Relaxed structures from a DFT study of an O vacancy in amorphous InGaZnO4 of low density (5.53 g/cm³)

They can include metastable forms and reference structures, such as a clean host or a free molecule. Learned potentials proposed many of the starting structures, and made any amorphous part.

A periodic cell (Ga24In24O95Zn24, charge +2), relaxed in r2SCAN:
167
Lattice="13.157 0 0 0 13.157 0 0 0 13.157" pbc="T T T"
O 0.232 9.588 0.019
O 0.303 1.824 0.061
O 10.392 9.792 0.122
Zn 0.145 12.97 0.079
Zn 3.583 12.845 0.236
In 4.8 8.509 0.332
O 8.814 4.851 0.362
Zn 4.937 2.803 0.609
O 2.531 4.835 0.617
Ga 9.57 0.012 0.69
O 3.341 1.561 0.659
O 6.442 1.631 0.67
In 7.878 3.09 0.825
In 2.17 10.256 0.794
In 6.362 11.459 0.826
O 10.763 6.921 0.883
Zn 9.337 8.285 0.973
Ga 11.952 10.153 1.059
In 6.768 6.242 1.159
O 4.177 11.406 1.378
O 12.389 11.909 1.434
O 3.083 8.514 1.457
O 5.867 4.327 1.632
O 0.65 6.412 1.613
In 10.524 4.8 1.654
Ga 0.063 2.389 1.9
O 11.527 2.932 2.041
O 5.825 7.957 2.122
Zn 12.232 7.232 2.307
O 9.776 0.284 2.437
Ga 1.906 5.307 2.367
Zn 2.674 1.854 2.49
O 11.857 9.158 2.64
O 0.958 0.943 2.68
O 1.397 3.507 2.681
O 8.897 3.553 2.736
O 8.914 8.959 2.741
O 1.511 10.784 2.718
O 7.978 6.306 2.766
O 6.551 11.594 2.844
Zn 10.124 2.091 3.079
Ga 4.869 4.429 3.207
O 3.552 5.759 3.162
O 4.257 2.682 3.256
O 11.394 5.707 3.344
In 3.978 7.98 3.285
Zn 4.602 11.785 3.288
In 0.179 12.275 3.255
Ga 10.385 9.356 3.746
In 7.357 8.037 3.889
In 8.103 4.893 4.238
O 4.055 10.163 4.221
Ga 7.777 11.307 4.198
O 2.108 8.32 4.348
Ga 2.222 10.182 4.308
Zn 10.017 12.909 4.358
O 9.723 10.941 4.516
O 3.775 13.13 4.469
O 1.017 5.437 4.633
O 5.9 4.712 4.734
Ga 12.304 4.969 4.743
Ga 4.354 1.709 4.837
Zn 1.51 3.409 4.777
O 5.396 7.858 4.841
O 12.04 12.863 4.775
O 10.422 1.66 4.968
O 8.034 12.924 4.98
O 12.771 3.164 5.087
O 7.191 9.832 5.073
O 1.415 11.587 5.262
O 8.238 6.712 5.367
O 10.878 8.633 5.387
O 2.628 2.058 5.494
Ga 1.769 6.938 5.503
Zn 5.354 9.7 5.647
Ga 2.284 0.15 5.777
Ga 12.213 1.522 5.76
Zn 5.165 6.271 5.767
O 5.778 1.877 5.908
O 8.28 3.816 6.003
O 11.536 5.664 6.259
O 3.291 6.31 6.322
Zn 12.899 11.931 6.331
Zn 6.889 0.233 6.373
In 9.899 7.042 6.5
Zn 12.425 8.973 6.533
Zn 9.782 10.359 6.464
O 0.527 0.577 6.641
In 9.447 2.328 6.646
In 6.331 3.693 6.743
O 0.576 7.678 6.7
O 11.85 10.669 7.294
O 4.647 10.317 7.386
O 11.309 1.919 7.473
O 2.989 13.039 7.491
O 5.786 5.64 7.565
O 8.346 11.19 7.612
O 8.283 1.013 7.679
O 9.434 8.811 7.72
In 12.937 6.053 7.831
O 6.714 8.32 7.885
O 8.888 5.895 8.149
Ga 4.376 12.012 8.136
O 5.918 13.018 8.065
In 3.534 6.007 8.341
Ga 7.184 6.569 8.397
Ga 7.938 9.673 8.535
O 11.373 7.241 8.587
Ga 5.152 9.054 8.629
O 0.742 2.656 8.747
O 6.622 3.054 8.677
Zn 8.984 12.604 8.662
In 1.502 0.747 8.772
O 1.513 5.703 8.764
Ga 12.093 2.817 8.88
O 11.697 4.598 8.93
Ga 6.845 1.236 9.007
Ga 10.366 5.799 9.236
Zn 12.145 11.4 9.186
O 3.91 7.888 9.3
Zn 10.595 8.832 9.304
O 3.769 4.278 9.41
O 0.629 12.226 9.589
Zn 1.808 4.013 9.66
O 10.48 12.273 9.833
O 6.241 9.88 9.894
O 3.789 11.706 9.911
O 7.067 6.767 10.243
O 8.171 0.547 10.272
O 8.907 9.57 10.311
In 5.437 3.554 10.386
O 5.679 1.431 10.544
O 1.405 9.325 10.489
O 11.726 9.863 10.514
O 2.535 1.29 10.621
O 11.513 2.287 10.563
Zn 4.15 0.315 10.737
Zn 1.91 11.295 10.704
Ga 2.855 8.238 10.82
O 9.975 6.108 10.992
In 10.13 0.912 11.062
Zn 5.041 10.771 11.244
In 7.319 8.6 11.322
O 1.019 4.007 11.475
Ga 13.052 8.957 11.465
In 10.091 10.93 11.568
O 7.021 3.81 11.714
In 8.072 5.536 11.65
O 2.612 6.624 11.679
O 12.708 7.156 11.673
Zn 12.425 3.158 12.008
O 3.671 9.472 11.952
In 7.042 0.691 12.073
O 4.165 3.684 12.13
In 2.251 2.534 12.292
Ga 11.189 6.349 12.347
O 5.287 12.493 12.263
O 10.87 12.712 12.534
Ga 3.804 5.467 12.588
In 0.867 5.799 12.717
O 6.287 9.787 12.72
O 1.857 12.003 12.674
O 5.258 6.538 12.819
O 9.077 1.599 12.871
O 8 7.41 12.903
O 11.941 4.761 12.974
O 8.152 12.163 13.061

A periodic cell (Ga24In24O95Zn24, charge +2), relaxed in HSE06:
167
Lattice="13.157 0 0 0 13.157 0 0 0 13.157" pbc="T T T"
O 0.226 9.608 0.017
O 0.333 1.844 0.052
O 10.387 9.789 0.117
Zn 0.27 13.003 0.147
O 8.937 4.794 0.307
In 4.76 8.538 0.331
Zn 3.609 12.861 0.25
O 3.352 1.587 0.643
O 6.457 1.692 0.649
Zn 4.949 2.847 0.584
O 2.532 4.834 0.584
Ga 9.508 0.004 0.694
In 7.912 3.11 0.786
In 2.14 10.277 0.829
O 10.778 6.903 0.871
In 6.328 11.439 0.863
Zn 9.35 8.262 0.976
Ga 11.941 10.172 1.051
In 6.679 6.283 1.164
O 4.18 11.426 1.405
O 12.419 11.922 1.413
O 3.066 8.558 1.471
O 5.83 4.365 1.628
In 10.564 4.784 1.648
O 0.671 6.412 1.59
Ga 0.075 2.406 1.886
O 11.539 2.925 2.031
O 5.781 7.99 2.114
Ga 1.927 5.304 2.32
Zn 12.248 7.233 2.285
O 9.776 0.289 2.429
Zn 2.683 1.887 2.469
O 0.971 0.935 2.616
O 11.842 9.167 2.626
O 1.397 3.523 2.68
O 8.899 3.565 2.721
O 1.49 10.794 2.743
O 7.892 6.285 2.752
O 8.919 8.911 2.752
O 6.547 11.587 2.873
Zn 10.121 2.094 3.068
Ga 4.863 4.441 3.215
O 3.541 5.768 3.151
In 0.176 12.297 3.246
O 4.246 2.701 3.282
O 11.429 5.696 3.326
In 3.961 7.995 3.291
Zn 4.606 11.793 3.323
Ga 10.38 9.349 3.746
In 7.353 8.023 3.887
In 8.084 4.878 4.215
O 4.042 10.163 4.235
Ga 7.767 11.296 4.224
Ga 2.216 10.19 4.325
Zn 10.007 12.9 4.336
O 2.109 8.328 4.369
O 9.712 10.931 4.51
O 3.787 13.142 4.506
O 5.897 4.711 4.736
O 1.008 5.436 4.711
Zn 1.5 3.433 4.802
Ga 12.303 4.978 4.753
O 5.395 7.847 4.822
O 12.049 12.866 4.753
Ga 4.34 1.727 4.855
O 10.421 1.645 4.961
O 8.028 12.906 5.006
O 12.756 3.166 5.078
O 7.188 9.808 5.069
O 8.268 6.691 5.323
O 1.428 11.595 5.274
O 10.866 8.636 5.392
O 2.613 2.061 5.496
Ga 1.773 6.947 5.53
Zn 5.35 9.682 5.647
Ga 2.284 0.156 5.793
Ga 12.209 1.527 5.758
Zn 5.177 6.271 5.775
O 5.762 1.907 5.924
O 8.28 3.794 5.977
O 11.524 5.685 6.255
O 3.309 6.344 6.337
Zn 12.903 11.937 6.311
Zn 6.874 0.273 6.375
In 9.884 7.036 6.492
Zn 12.417 8.968 6.533
Zn 9.79 10.342 6.471
O 0.518 0.58 6.637
In 9.438 2.305 6.624
O 0.574 7.681 6.718
In 6.356 3.702 6.754
O 11.862 10.675 7.285
O 4.663 10.313 7.399
O 11.294 1.926 7.456
O 2.983 13.037 7.505
O 5.812 5.635 7.567
O 8.37 11.159 7.639
O 8.283 1.021 7.688
O 9.447 8.782 7.73
In 12.925 6.048 7.821
O 6.725 8.312 7.911
O 8.89 5.894 8.148
Ga 4.379 12.011 8.134
O 5.911 13.03 8.075
In 3.526 6.006 8.339
Ga 7.191 6.564 8.424
O 11.387 7.215 8.613
Ga 5.162 9.052 8.64
Ga 7.958 9.646 8.552
O 6.627 3.052 8.682
O 1.511 5.65 8.691
Zn 8.974 12.6 8.668
In 1.503 0.729 8.784
O 0.72 2.612 8.77
Ga 12.074 2.795 8.878
O 11.689 4.576 8.905
Ga 6.849 1.238 9.02
Ga 10.369 5.777 9.227
Zn 12.15 11.398 9.178
O 3.909 7.883 9.286
Zn 10.598 8.796 9.32
O 3.788 4.295 9.406
Zn 1.814 3.987 9.624
O 0.636 12.22 9.596
O 10.484 12.265 9.829
O 6.242 9.861 9.914
O 3.798 11.71 9.905
O 8.16 0.531 10.285
O 7.096 6.774 10.262
O 8.904 9.545 10.332
In 5.454 3.567 10.381
O 1.408 9.32 10.495
O 11.737 9.846 10.508
O 2.546 1.286 10.618
O 5.693 1.452 10.558
O 11.482 2.27 10.56
Zn 4.169 0.321 10.719
Zn 1.926 11.284 10.697
Ga 2.86 8.239 10.807
O 9.994 6.095 10.984
In 10.113 0.889 11.073
Zn 5.048 10.777 11.248
In 7.307 8.596 11.346
O 1.042 3.999 11.452
Ga 13.062 8.953 11.473
In 10.124 10.896 11.541
O 6.999 3.88 11.731
In 8.104 5.555 11.677
O 2.595 6.624 11.652
O 12.713 7.16 11.688
O 3.681 9.465 11.927
Zn 12.446 3.148 11.974
In 7.025 0.68 12.089
O 4.164 3.704 12.103
In 2.274 2.543 12.268
Ga 11.202 6.325 12.341
O 5.269 12.5 12.262
Ga 3.791 5.478 12.549
O 10.756 12.661 12.53
In 0.867 5.786 12.695
O 6.278 9.781 12.743
O 1.896 11.995 12.696
O 5.21 6.579 12.817
O 9.063 1.589 12.86
O 7.976 7.388 12.923
O 11.992 4.757 12.956
O 8.054 12.199 13.13

A periodic cell (Ga24In24O95Zn24, charge +2), relaxed in r2SCAN:
167
Lattice="13.157 0 0 0 13.157 0 0 0 13.157" pbc="T T T"
O 0.341 9.494 0.007
O 10.597 9.781 0.229
O 7.967 12.166 0.247
In 4.93 8.33 0.317
Zn 3.635 12.856 0.361
Zn 0.462 13.029 0.367
O 8.716 5.013 0.49
In 7.948 3.092 0.559
O 2.599 4.72 0.573
O 3.382 1.589 0.665
O 6.496 1.663 0.653
Zn 4.99 2.785 0.712
In 2.293 10.114 0.718
Ga 9.51 13.136 0.703
O 10.844 6.859 0.842
Zn 9.493 8.319 0.913
Ga 12.16 10.134 1.152
In 6.32 11.274 1.164
In 7.005 6.187 1.373
O 3.229 8.405 1.471
O 12.498 11.898 1.508
In 10.603 4.778 1.627
O 0.688 6.28 1.556
O 4.226 11.48 1.597
Ga 0.106 2.404 1.786
O 6.008 4.303 1.811
O 11.588 2.935 2.046
O 5.913 7.842 2.164
O 0.991 0.837 2.278
Ga 1.974 5.221 2.305
Zn 12.314 7.168 2.297
O 9.806 0.276 2.42
Zn 2.69 1.795 2.496
O 8.953 3.425 2.583
O 1.562 10.649 2.606
O 1.457 3.434 2.679
O 12.044 9.059 2.682
O 9.171 8.748 2.776
Zn 10.234 2.026 3.065
O 6.793 10.564 3.054
O 4.382 2.521 3.188
O 3.575 5.654 3.169
Ga 4.854 4.331 3.265
O 11.489 5.642 3.348
O 7.907 6.282 3.282
In 4.038 7.903 3.316
In 0.369 12.258 3.344
Zn 3.723 11.769 3.464
In 7.36 8.382 3.73
Ga 10.57 9.338 3.788
In 7.901 4.415 4.056
O 2.026 7.884 4.114
Ga 1.84 9.719 4.168
Zn 9.821 12.764 4.244
O 3.691 9.975 4.304
Ga 6.75 11.789 4.381
O 2.229 12.651 4.43
O 5.128 12.861 4.361
O 10.11 10.924 4.586
Ga 4.668 1.49 4.722
Ga 12.359 4.847 4.75
Zn 1.597 3.3 4.781
O 5.848 4.638 4.823
O 1.073 5.228 4.761
O 12.208 12.972 4.796
O 5.518 8.02 4.881
O 10.328 1.531 4.954
O 12.826 3.03 5.02
O 7.953 12.997 4.964
O 0.576 10.444 5.234
O 2.927 2.034 5.388
Ga 1.843 6.734 5.525
O 11.121 8.623 5.469
Ga 12.134 1.481 5.747
O 8.385 8.164 5.695
Zn 5.309 6.358 5.755
Zn 4.85 9.736 5.795
O 6.616 10.612 5.867
Ga 2.204 0.426 5.984
O 5.879 1.893 5.994
O 8.291 3.775 5.993
O 11.561 5.596 6.243
O 3.444 6.339 6.322
In 10.057 7.046 6.332
Zn 12.861 9.09 6.304
Zn 12.989 11.93 6.289
Zn 10.434 10.469 6.379
Zn 6.834 0.212 6.489
In 9.303 2.101 6.629
O 0.707 7.558 6.714
O 0.512 0.586 6.8
Ga 7.705 9.482 6.806
In 6.341 3.696 6.861
O 11.243 2.061 7.407
O 12.062 10.658 7.431
O 5.864 5.653 7.568
O 4.335 10.273 7.603
O 2.982 13.142 7.606
O 8.37 0.655 7.771
O 6.575 8.368 7.811
O 9.068 10.318 7.78
In 12.905 6.153 7.886
O 8.846 6.101 7.97
O 5.92 12.877 8.159
Ga 4.288 12.01 8.266
In 3.569 6.013 8.357
Ga 7.153 6.696 8.425
O 11.089 7.487 8.369
O 6.789 2.887 8.708
O 1.535 5.671 8.724
Zn 8.943 12.105 8.728
O 0.658 2.707 8.77
Ga 12.004 2.943 8.833
Ga 5.161 9.127 8.781
In 1.447 0.799 8.937
O 11.64 4.778 8.957
Ga 6.917 1.042 9.11
Ga 10.255 5.969 9.175
Zn 10.37 9.079 9.233
Zn 12.261 11.396 9.23
O 3.872 4.253 9.384
O 3.984 7.824 9.384
Zn 1.873 3.983 9.623
O 10.549 12.213 9.794
O 0.633 12.306 9.811
O 3.719 11.773 10.033
O 6.056 9.903 10.132
O 7.111 6.93 10.236
O 8.13 0.198 10.342
In 5.542 3.48 10.392
O 11.385 2.332 10.478
O 1.48 9.296 10.499
O 11.834 9.817 10.471
O 5.744 1.38 10.607
O 2.602 1.457 10.62
O 9.099 9.608 10.572
Zn 4.133 0.359 10.848
Zn 1.919 11.283 10.802
Ga 2.914 8.211 10.863
In 10.111 0.816 10.974
O 9.935 6.162 10.959
In 7.39 8.81 11.322
O 1.044 4.038 11.422
Ga 13.107 8.909 11.445
Zn 4.952 10.792 11.424
O 12.755 7.094 11.598
In 10.341 10.858 11.64
O 7.175 3.882 11.655
In 7.997 5.737 11.716
O 2.722 6.596 11.746
Zn 12.441 3.122 11.884
O 4.308 3.654 12.145
O 3.644 9.415 12.1
In 7 0.485 12.165
In 2.312 2.631 12.335
Ga 11.22 6.306 12.276
O 5.192 12.492 12.351
O 10.744 12.675 12.54
Ga 3.924 5.415 12.608
In 0.921 5.769 12.659
O 9.067 1.537 12.78
O 1.984 11.969 12.762
O 11.89 4.687 12.898
O 5.441 6.376 12.905
O 6.271 9.789 12.866
O 8.008 7.534 12.966
O 0.342 1.901 13.11

A periodic cell (Ga24In24O95Zn24, charge +2), relaxed in HSE06:
167
Lattice="13.157 0 0 0 13.157 0 0 0 13.157" pbc="T T T"
O 0.331 9.501 0.014
O 10.591 9.792 0.243
In 4.928 8.342 0.334
O 7.923 12.194 0.26
Zn 3.658 12.861 0.367
Zn 0.49 13.038 0.368
In 7.962 3.098 0.525
O 8.716 5.008 0.486
O 3.393 1.608 0.642
O 6.504 1.698 0.614
O 2.608 4.721 0.553
Zn 4.999 2.816 0.673
In 2.269 10.113 0.724
Ga 9.477 13.143 0.692
O 10.839 6.84 0.837
Zn 9.503 8.313 0.932
Ga 12.153 10.144 1.162
In 6.337 11.255 1.194
In 6.991 6.184 1.363
O 0.708 6.285 1.531
O 3.247 8.45 1.493
O 12.526 11.901 1.504
In 10.607 4.765 1.624
O 4.277 11.53 1.622
Ga 0.112 2.413 1.78
O 5.988 4.319 1.794
O 11.59 2.927 2.032
O 5.912 7.834 2.169
O 1.012 0.857 2.269
Ga 1.994 5.224 2.269
Zn 12.32 7.156 2.28
O 9.788 0.277 2.403
Zn 2.703 1.842 2.463
O 8.955 3.429 2.577
O 1.567 10.649 2.617
O 1.451 3.457 2.676
O 12.028 9.052 2.675
O 9.169 8.739 2.799
Zn 10.234 2.019 3.056
O 6.81 10.561 3.073
O 4.382 2.535 3.207
O 3.571 5.652 3.165
Ga 4.861 4.339 3.261
O 11.51 5.622 3.329
O 7.898 6.267 3.263
In 4.043 7.905 3.322
In 0.403 12.283 3.324
Zn 3.745 11.771 3.486
In 7.362 8.353 3.734
Ga 10.571 9.337 3.799
In 7.906 4.412 4.043
O 2.05 7.887 4.138
Ga 1.856 9.722 4.177
Zn 9.774 12.749 4.214
O 3.703 9.971 4.308
Ga 6.736 11.775 4.403
O 2.234 12.64 4.439
O 5.133 12.871 4.406
O 10.144 10.932 4.588
Ga 4.657 1.504 4.734
Zn 1.586 3.312 4.794
O 5.867 4.641 4.808
Ga 12.355 4.85 4.755
O 1.058 5.229 4.832
O 12.266 12.98 4.776
O 10.338 1.494 4.944
O 5.521 8.002 4.875
O 12.812 3.032 5.017
O 7.936 12.985 4.974
O 0.617 10.416 5.275
O 2.913 2.028 5.384
Ga 1.844 6.741 5.545
O 11.116 8.629 5.486
Ga 12.145 1.47 5.735
O 8.386 8.158 5.704
Zn 5.303 6.345 5.766
Zn 4.85 9.716 5.804
O 6.61 10.597 5.877
Ga 2.201 0.424 5.984
O 5.859 1.922 6.004
O 8.301 3.74 5.962
O 11.539 5.61 6.231
O 3.444 6.354 6.348
Zn 12.863 9.094 6.335
Zn 13.009 11.921 6.265
In 10.057 7.063 6.354
Zn 10.433 10.467 6.387
Zn 6.807 0.244 6.485
In 9.316 2.076 6.603
O 0.696 7.548 6.732
O 0.518 0.582 6.804
Ga 7.699 9.473 6.811
In 6.376 3.704 6.857
O 11.239 2.051 7.391
O 12.06 10.681 7.431
O 5.891 5.642 7.562
O 4.345 10.264 7.614
O 2.978 13.134 7.605
O 8.362 0.669 7.762
O 6.577 8.364 7.825
O 9.058 10.316 7.777
In 12.892 6.131 7.865
O 8.85 6.102 7.973
O 5.91 12.889 8.163
Ga 4.287 12.005 8.26
In 3.537 6.016 8.367
Ga 7.157 6.691 8.431
O 11.082 7.475 8.382
O 6.784 2.896 8.703
O 1.513 5.642 8.694
Zn 8.938 12.118 8.719
O 0.641 2.677 8.786
Ga 11.99 2.919 8.828
Ga 5.159 9.114 8.791
In 1.447 0.785 8.931
O 11.629 4.757 8.926
Ga 6.913 1.057 9.106
Ga 10.256 5.948 9.17
Zn 12.251 11.404 9.237
Zn 10.366 9.068 9.258
O 3.875 4.272 9.381
O 3.967 7.821 9.383
Zn 1.863 3.966 9.606
O 10.53 12.208 9.803
O 0.629 12.311 9.814
O 3.716 11.769 10.021
O 7.134 6.934 10.239
O 6.038 9.869 10.158
O 8.121 0.222 10.344
In 5.545 3.494 10.377
O 11.369 2.317 10.476
O 1.478 9.295 10.519
O 11.831 9.816 10.486
O 5.743 1.403 10.596
O 2.597 1.454 10.607
O 9.096 9.59 10.603
Zn 4.138 0.365 10.817
Zn 1.921 11.288 10.796
Ga 2.914 8.217 10.871
In 10.097 0.808 10.976
O 9.949 6.133 10.957
In 7.383 8.803 11.338
O 1.052 4.034 11.421
Zn 4.943 10.791 11.432
Ga 13.105 8.907 11.456
O 7.164 3.918 11.641
O 12.754 7.095 11.618
In 10.339 10.845 11.646
In 8.016 5.745 11.715
O 2.71 6.6 11.739
Zn 12.444 3.11 11.877
O 4.302 3.675 12.116
O 3.642 9.407 12.114
In 6.975 0.487 12.154
In 2.321 2.628 12.311
Ga 11.225 6.29 12.278
O 5.174 12.51 12.313
O 10.697 12.66 12.533
Ga 3.921 5.427 12.586
In 0.924 5.76 12.644
O 9.068 1.543 12.772
O 2.003 11.958 12.778
O 11.894 4.678 12.895
O 5.417 6.401 12.914
O 6.272 9.789 12.886
O 8.005 7.525 12.971
O 0.359 1.908 13.109

A periodic cell (Ga24In24O95Zn24, charge +2), relaxed in r2SCAN:
167
Lattice="13.157 0 0 0 13.157 0 0 0 13.157" pbc="T T T"
O 0.386 1.942 0.01
O 10.552 9.839 0.141
In 4.871 8.341 0.248
O 7.954 12.258 0.231
Zn 3.552 12.835 0.338
O 2.609 4.766 0.365
Zn 0.438 13.094 0.399
O 8.758 5.177 0.548
In 8.051 3.231 0.725
In 2.255 10.137 0.715
Ga 9.516 0.016 0.76
O 3.254 1.507 0.83
O 6.61 1.788 0.799
Zn 4.915 2.523 0.902
O 10.908 6.931 0.86
Zn 9.533 8.37 0.897
In 6.25 11.346 1.032
In 6.994 6.345 1.142
Ga 12.118 10.181 1.075
O 0.797 6.356 1.548
O 3.239 8.422 1.459
O 4.142 11.429 1.536
O 12.479 11.93 1.488
In 10.739 4.851 1.666
Ga 0.127 2.435 1.856
O 11.586 2.93 1.992
Ga 2.105 5.214 2.113
O 5.995 7.847 2.153
Zn 12.441 7.238 2.35
O 0.925 0.863 2.414
O 6.553 4.715 2.369
O 9.782 0.353 2.477
O 11.973 9.107 2.584
O 1.488 10.565 2.606
Zn 2.663 1.767 2.725
O 1.519 3.507 2.664
O 9.111 3.708 2.738
O 9.081 8.634 2.777
O 6.792 10.668 2.893
O 4.611 2.646 3.042
Zn 10.225 2.122 3.113
O 3.636 5.652 3.077
O 11.694 5.669 3.345
In 3.996 7.867 3.291
In 0.325 12.195 3.347
Ga 4.996 4.45 3.355
Zn 3.745 11.735 3.418
In 7.256 8.635 3.772
Ga 10.536 9.264 3.759
In 7.967 4.823 4.134
O 2.031 7.862 4.174
Ga 1.828 9.713 4.21
O 5.192 12.858 4.218
O 3.691 9.965 4.286
Ga 6.829 11.795 4.304
Zn 9.925 12.732 4.262
O 2.221 12.481 4.421
Ga 4.864 1.507 4.572
O 10.053 10.828 4.589
Zn 1.617 3.382 4.784
Ga 12.389 4.867 4.836
O 8.246 6.77 4.838
O 5.452 7.979 4.818
O 12.128 12.913 4.781
O 12.852 3.004 4.929
O 7.997 12.983 4.935
O 10.36 1.565 4.966
O 2.949 1.92 4.96
O 5.824 4.748 4.984
O 1.085 5.214 5.138
O 11.155 8.281 5.187
O 0.493 10.393 5.227
O 6.871 10.173 5.453
Ga 12.179 1.459 5.7
Ga 1.877 6.806 5.674
Zn 4.911 9.706 5.728
Ga 2.253 0.398 5.867
Zn 5.336 6.45 5.903
O 5.923 1.909 5.957
O 8.301 3.897 5.993
In 9.888 6.978 6.219
Zn 12.627 9.038 6.2
O 11.476 5.513 6.293
Zn 12.938 11.885 6.282
Zn 7.061 0.26 6.532
O 3.484 6.487 6.498
Zn 10.143 10.617 6.486
In 9.437 2.343 6.609
O 0.57 0.56 6.688
In 6.384 3.74 6.841
O 0.677 7.666 6.762
Ga 7.712 9.761 7.096
O 9.317 8.84 7.242
O 11.332 2.023 7.395
O 11.877 10.671 7.38
O 8.497 11.371 7.415
O 3.078 0.123 7.514
O 4.571 10.453 7.493
O 5.85 5.706 7.699
O 8.361 1.09 7.824
In 12.925 6.151 7.818
O 6.568 8.416 7.765
O 8.88 6.032 8.039
Ga 4.382 12.162 8.229
O 5.992 13.044 8.165
Ga 7.223 6.747 8.441
In 3.674 6.108 8.536
O 11.311 7.374 8.516
O 1.633 5.65 8.632
O 0.71 2.692 8.689
Ga 5.175 9.233 8.744
Ga 12.048 2.89 8.836
O 6.534 3.049 8.769
Zn 8.962 12.481 8.828
In 1.534 0.822 8.886
O 11.756 4.711 8.976
Ga 6.91 1.24 9.13
Zn 10.377 8.963 9.075
Ga 10.367 5.92 9.154
Zn 12.228 11.433 9.162
O 3.941 8.031 9.37
Zn 1.548 4.112 9.665
O 0.656 12.328 9.664
O 10.592 12.362 9.83
O 3.744 11.891 9.982
O 6.08 10.022 10.08
O 4.097 4.944 10.242
O 7.148 7.007 10.246
O 8.182 0.451 10.386
O 9.095 9.687 10.369
O 11.803 9.867 10.392
O 11.491 2.349 10.525
O 1.443 9.431 10.452
O 2.624 1.546 10.634
In 5.636 3.557 10.611
O 5.778 1.445 10.688
Ga 2.872 8.379 10.848
Zn 1.895 11.382 10.78
Zn 4.154 0.447 10.87
O 10.023 6.122 10.95
In 10.166 0.922 11.091
In 7.427 8.903 11.248
Ga 13.072 8.982 11.377
Zn 4.959 10.88 11.384
O 1.037 4.076 11.467
In 10.315 10.909 11.529
O 12.76 7.162 11.568
In 8.111 5.782 11.655
O 7.323 3.918 11.768
O 2.678 6.813 11.778
Zn 12.459 3.167 11.971
O 3.617 9.558 12.099
In 7.053 0.648 12.232
Ga 3.923 5.391 12.19
Ga 11.254 6.371 12.292
In 2.351 2.683 12.417
O 4.434 3.506 12.393
O 5.22 12.565 12.408
In 0.94 5.892 12.639
O 10.71 12.682 12.576
O 1.916 12.01 12.731
O 6.25 9.783 12.808
O 9.121 1.641 12.901
O 11.941 4.762 12.932
O 5.38 6.375 12.852
O 8.072 7.618 12.874
O 0.314 9.539 13.11
